Relaxed structures: I41/a SrZnF4(001) on F-43m ZnS(100)

1 cell of SrZnF4(001) on 2 of ZnS(100), with [010] along [001]; the film is strained by −1.0% and −1.0% in the plane and +1.0% along its normal. The learned potential PET-MAD placed the film on the substrate, for up to three pairs of terminations. DFT then relaxed up to 6 Å on each side of the interface, with the rest of the substrate held and the rest of the film rigid, and the same atoms of each slab alone.

The interface (28 F, 14 S, 7 Sr and 21 Zn atoms), relaxed in r2SCAN+rVV10:
70
Lattice="3.7975 3.7975 0 -3.7975 3.7975 0 0 0 51.2" pbc="T T F"
Zn 1.893 1.901 6.646
S -0.215 1.901 6.846
S 0.205 5.699 6.842
Zn -0.002 0.001 8.233
Zn -0.002 3.801 8.233
S -1.901 3.815 9.585
S 1.896 3.783 9.583
Zn -1.898 1.899 10.923
Zn 1.899 1.901 10.944
S 0 1.899 12.267
S 0 5.696 12.267
Zn 0 0 13.609
Zn 0 3.797 13.609
S -1.899 3.798 14.952
S 1.899 3.797 14.952
Zn -1.899 1.899 16.294
Zn 1.899 1.899 16.294
S 0 1.899 17.637
S 0 5.696 17.637
Zn -3.796 3.798 18.987
Zn 0.001 3.797 18.967
S -1.883 3.8 20.32
S 1.885 3.795 20.32
Zn -1.897 1.899 21.66
Zn -1.897 5.696 21.67
S -0.003 1.719 23.026
S 0.007 5.875 23.026
Zn 0.004 3.797 23.718
F 1.381 3.738 25.294
F -1.368 3.856 25.298
Sr -3.792 3.798 25.573
Zn 0.01 3.798 26.734
F 0.242 5.716 27.149
F -0.218 1.88 27.151
F 1.769 3.52 27.959
F -1.741 4.078 27.963
Sr -1.888 1.9 28.991
Zn -1.888 5.699 28.977
F 0.325 2.153 30.032
F -0.304 5.451 30.034
F -2.194 3.5 30.862
F 2.215 4.102 30.863
Zn -3.787 3.798 31.889
Sr 0.011 3.799 31.885
F 0.313 1.596 32.911
F -0.292 6.002 32.913
F -1.587 3.495 33.776
F 1.611 4.103 33.773
Zn -1.888 1.9 34.799
Sr -1.889 5.699 34.803
F -0.296 1.598 35.827
F 0.315 6 35.825
F 1.604 3.5 36.693
F -1.583 4.102 36.694
Sr -3.787 3.799 37.716
Zn 0.01 3.798 37.72
F -0.292 2.204 38.744
F 0.313 5.393 38.742
F 2.241 3.497 39.625
F -2.216 4.1 39.623
Zn -1.889 5.698 40.626
Sr -1.892 1.9 40.65
F 0.318 2.25 41.629
F -0.3 5.336 41.627
F -2.179 3.485 42.588
F 2.195 4.106 42.58
Zn -3.791 3.798 43.608
Sr 0.009 3.797 43.553
F 0.16 1.635 44.533
F -0.159 5.959 44.53

The strained slab of I41/a SrZnF4(001) alone (28 F, 7 Sr and 7 Zn atoms), relaxed in r2SCAN+rVV10:
42
Lattice="3.7975 3.7975 0 -3.7975 3.7975 0 0 0 33.6" pbc="T T F"
F 1.654 3.643 7.07
F -1.614 3.963 7.071
Sr -3.779 3.805 8.045
Zn 0.018 3.801 7.996
F -0.287 2.193 9.025
F 0.336 5.415 9.013
F 2.278 3.497 9.972
F -2.229 4.113 9.967
Sr -1.887 1.905 10.952
Zn -1.887 5.704 10.971
F 0.315 2.238 11.973
F -0.289 5.373 11.975
F -2.193 3.503 12.859
F 2.215 4.105 12.86
Zn -3.787 3.801 13.886
Sr 0.012 3.802 13.882
F 0.313 1.599 14.909
F -0.292 6.005 14.91
F -1.587 3.498 15.773
F 1.611 4.106 15.77
Zn -1.888 1.903 16.796
Sr -1.888 5.702 16.8
F -0.295 1.601 17.824
F 0.315 6.003 17.823
F 1.604 3.503 18.69
F -1.582 4.105 18.691
Sr -3.786 3.802 19.713
Zn 0.011 3.801 19.717
F -0.292 2.207 20.741
F 0.313 5.397 20.74
F 2.241 3.501 21.622
F -2.216 4.103 21.62
Sr -1.891 1.903 22.648
Zn -1.889 5.702 22.623
F 0.318 2.254 23.627
F -0.3 5.34 23.624
F -2.178 3.489 24.585
F 2.196 4.11 24.577
Zn -3.79 3.801 25.606
Sr 0.009 3.8 25.55
F 0.161 1.639 26.53
F -0.159 5.963 26.527

The interface (28 F, 14 S, 7 Sr and 21 Zn atoms), relaxed in r2SCAN+rVV10:
70
Lattice="3.7975 3.7975 0 -3.7975 3.7975 0 0 0 53.76" pbc="T T F"
S -0.004 1.899 7.377
Zn -0.004 0.452 8.986
Zn -0.002 3.349 8.985
S -1.901 3.801 10.248
S 1.893 3.801 10.25
Zn -1.876 5.699 11.602
Zn 1.87 5.699 11.604
S -0.003 1.899 12.93
S -0.003 5.697 12.959
Zn 0 0 14.285
Zn 0 3.797 14.285
S -1.899 3.798 15.628
S 1.899 3.797 15.628
Zn -1.899 1.899 16.97
Zn 1.899 1.899 16.97
S 0 1.899 18.313
S 0 5.696 18.313
Zn 0 0 19.656
Zn 0 3.797 19.656
S -1.898 3.787 20.995
S 1.895 3.788 21
Zn -1.849 1.889 22.343
Zn 1.833 1.886 22.339
S -0.011 5.679 23.578
S -0.007 1.858 23.789
Zn -0.131 3.868 24.99
Zn 0.119 7.43 25.022
S -1.9 3.748 26.377
F 0.844 4.614 26.5
F 2.818 3.122 26.63
Zn -1.006 5.267 27.783
Sr -1.105 1.414 27.954
F 0.46 5.738 28.915
F 1.183 1.542 28.995
F -0.796 3.235 29.643
F 2.431 3.905 29.896
Zn 0.784 3.388 30.745
Sr -2.948 3.456 30.804
F 1.09 1.856 31.843
F 0.468 5.009 31.757
F -1.361 3.11 32.672
F 3.039 3.721 32.673
Zn -1.063 1.516 33.699
Sr -1.062 5.314 33.695
F 0.533 1.819 34.722
F 1.141 5.011 34.723
F 3.039 3.117 35.583
F -1.365 3.716 35.586
Zn -2.961 3.415 36.609
Sr 0.838 3.414 36.613
F 0.535 1.21 37.637
F 1.14 5.618 37.636
F 2.436 3.11 38.503
F -0.759 3.721 38.504
Sr -1.062 1.517 39.526
Zn -1.063 5.314 39.53
F 1.141 1.214 40.554
F 0.533 5.616 40.553
F -0.761 3.087 41.433
F 2.434 3.747 41.435
Zn 0.838 3.414 42.436
Sr -2.961 3.412 42.461
F 1.187 1.823 43.44
F 0.476 5.003 43.438
F -1.375 3.125 44.398
F 3.043 3.701 44.39
Zn -1.063 1.513 45.419
Sr -1.064 5.312 45.364
F 0.572 1.666 46.343
F 1.099 5.144 46.341
